Relaxed surfaces of ZnGeAs2 (P-4m2)

Miller indices refer to the conventional cell with roughly a = 4.0 Å, c = 5.6 Å. A slab's termination, or an adsorbate's site, needn't be the most stable one. Unless it was free, the lattice is the bulk crystal's, which may come from another functional.

A (001) slab (12 As, 6 Ge and 6 Zn atoms), relaxed in r2SCAN+rVV10:
24
Lattice="5.6064 0 0 0 5.6064 0 0 0 30.9286" pbc="T T F"
Zn 0 0 7.997
As 1.616 1.616 8.273
As 3.99 3.99 8.273
Ge 2.803 0 9.786
Ge 0 2.803 9.786
As 4.22 1.387 11.258
As 1.387 4.22 11.258
Zn 2.803 2.803 12.604
Zn 0 0 12.656
As 1.41 1.41 14.01
As 4.197 4.197 14.01
Ge 2.803 0 15.464
Ge 0 2.803 15.464
As 4.213 1.393 16.919
As 1.393 4.213 16.919
Zn 0 0 18.324
Zn 2.803 2.803 18.272
As 1.416 1.416 19.67
As 4.19 4.19 19.67
Ge 2.803 0 21.143
Ge 0 2.803 21.143
As 4.42 1.187 22.656
As 1.187 4.42 22.656
Zn 2.803 2.803 22.932

A (001) slab (6 As, 3 Ge and 3 Zn atoms), relaxed in r2SCAN+rVV10 with the first 6 atoms held:
12
Lattice="3.9643 0 0 0 3.9643 0 0 0 29.5514" pbc="T T F"
As 1.982 0 11.256
Zn 0 0 12.633
As 0 1.982 14.01
Ge 1.982 1.982 15.464
As 1.982 0 16.919
Zn 0 0 18.296
Zn 0 0 7.029
As 0 1.982 8.294
Ge 1.982 1.982 9.808
As 0 1.982 19.657
Ge 1.982 1.982 21.152
As 1.982 0 22.629

A (112) slab (14 As, 7 Ge and 7 Zn atoms), relaxed in r2SCAN+rVV10:
28
Lattice="5.6064 0 0 0 7.9687 0 0 0 25.9466" pbc="T T F"
As 1.432 3.989 6.685
As 1.211 0.127 6.845
Zn 2.44 6.066 7.383
Ge 2.505 2.073 7.488
Zn 0.162 4.046 8.813
As 4.268 5.978 8.932
Ge 0.05 0.019 9.007
As 4.325 2.087 9.061
As 1.434 4.043 10.923
As 1.496 0.072 11.004
Zn 2.841 2.087 11.005
Ge 2.896 6.013 10.988
As 4.284 2.046 12.936
Zn 0.092 0.08 12.973
Ge 0.072 4.064 12.973
As 4.284 6.082 13.011
As 1.496 0.087 14.942
Zn 2.841 6.041 14.942
Ge 2.896 2.115 14.959
As 1.434 4.086 15.023
Ge 0.05 0.141 16.94
As 4.325 6.041 16.886
As 4.268 2.15 17.015
Zn 0.162 4.082 17.134
Ge 2.505 6.055 18.458
Zn 2.44 2.063 18.564
As 1.211 0.032 19.101
As 1.432 4.14 19.262

A (102) slab (28 As, 14 Ge and 14 Zn atoms), relaxed in r2SCAN+rVV10 with the first 24 atoms held:
56
Lattice="7.9286 0 0 0 9.7433 0 0 0 28.9793" pbc="T T F"
As 1.982 4.092 11.578
As 5.946 4.092 11.578
Ge 1.982 6.55 11.61
Ge 5.946 6.55 11.61
Zn 0 0.065 12.762
Zn 3.964 0.065 12.762
As 0 7.395 12.793
As 3.964 7.395 12.793
As 1.982 0.866 13.882
As 5.946 0.866 13.882
Ge 1.982 3.324 13.914
Ge 5.946 3.324 13.914
As 0 4.169 15.097
As 3.964 4.169 15.097
Zn 0 6.583 15.066
Zn 3.964 6.583 15.066
Ge 1.982 0.098 16.218
Ge 5.946 0.098 16.218
As 1.982 7.383 16.186
As 5.946 7.383 16.186
As 0 0.943 17.401
As 3.964 0.943 17.401
Zn 0 3.357 17.37
Zn 3.964 3.357 17.37
Ge 1.865 3.134 6.78
Ge 6.064 3.134 6.78
As 1.258 0.647 6.935
As 6.671 0.647 6.935
As 3.964 3.788 8.019
As 0 4.082 8.083
Zn 3.964 6.135 8.518
Zn 0 6.379 8.546
Ge 1.892 0.09 9.259
Ge 6.037 0.09 9.259
As 2.022 7.351 9.277
As 5.907 7.351 9.277
As 3.964 0.869 10.39
Zn 0 3.335 10.405
Zn 3.964 3.289 10.453
As 0 0.913 10.556
As 1.982 4.128 18.55
As 5.946 4.128 18.55
Ge 1.982 6.577 18.484
Ge 5.947 6.577 18.484
As 0 7.571 19.623
As 3.964 7.571 19.622
Zn 0 0.335 19.753
Zn 3.964 0.338 19.754
Ge 1.982 3.239 20.908
Ge 5.946 3.239 20.908
As 1.981 0.865 21.038
As 5.947 0.865 21.038
Zn 0 5.921 21.263
Zn 3.964 5.922 21.263
As 0 3.888 22.324
As 3.964 3.888 22.324

A (210) slab (28 As, 14 Ge and 14 Zn atoms), relaxed in r2SCAN+rVV10:
56
Lattice="8.8645 0 0 0 11.3257 0 0 0 26.3503" pbc="T T F"
As 2.399 10.461 7.036
Ge 6.449 7.759 7.646
As 3.929 0.987 7.654
As 4.211 7.039 7.688
Zn 0.334 10.908 8.138
Zn 8.223 6.037 8.247
As 7.027 4.032 8.459
As 7.068 9.921 8.721
Ge 2.821 8.74 8.764
Ge 2.72 2.338 9.164
Zn 5.408 5.6 9.439
Zn 5.288 0.084 9.549
As 0.951 7.254 9.558
As 0.617 1.423 9.703
As 3.544 4.269 10.437
Ge 7.844 3.067 10.495
Ge 7.991 8.576 10.586
As 3.647 10.002 10.653
As 6.168 1.475 11.338
Zn 1.762 5.722 11.296
Zn 1.79 0.031 11.41
As 6.2 7.04 11.365
Ge 4.409 2.876 12.298
As 8.863 4.369 12.275
Ge 4.484 8.508 12.349
As 8.856 10.033 12.34
Zn 7.049 0.116 13.146
As 2.669 7.068 13.142
As 2.65 1.405 13.208
Zn 7.134 5.779 13.204
Ge 0.834 2.845 14.001
As 5.327 4.37 14.01
Ge 0.909 8.538 14.053
As 5.32 10.031 14.075
Zn 3.529 5.694 14.94
As 7.983 1.377 14.985
As 8.015 7.138 15.012
Zn 3.556 0.059 15.055
As 1.672 4.339 15.698
Ge 6.192 2.913 15.764
Ge 6.339 8.73 15.855
As 1.774 9.932 15.913
As 4.702 7.086 16.647
As 4.368 1.591 16.792
Zn 0.031 5.747 16.801
Zn 8.775 11.263 16.911
Ge 2.598 8.001 17.186
Ge 2.497 3.077 17.586
As 7.115 4.258 17.629
As 7.157 9.695 17.892
Zn 5.96 0.374 18.104
Zn 4.984 5.245 18.212
As 1.108 1.376 18.662
Ge 7.734 2.097 18.704
As 1.39 6.65 18.696
As 2.92 4.798 19.314
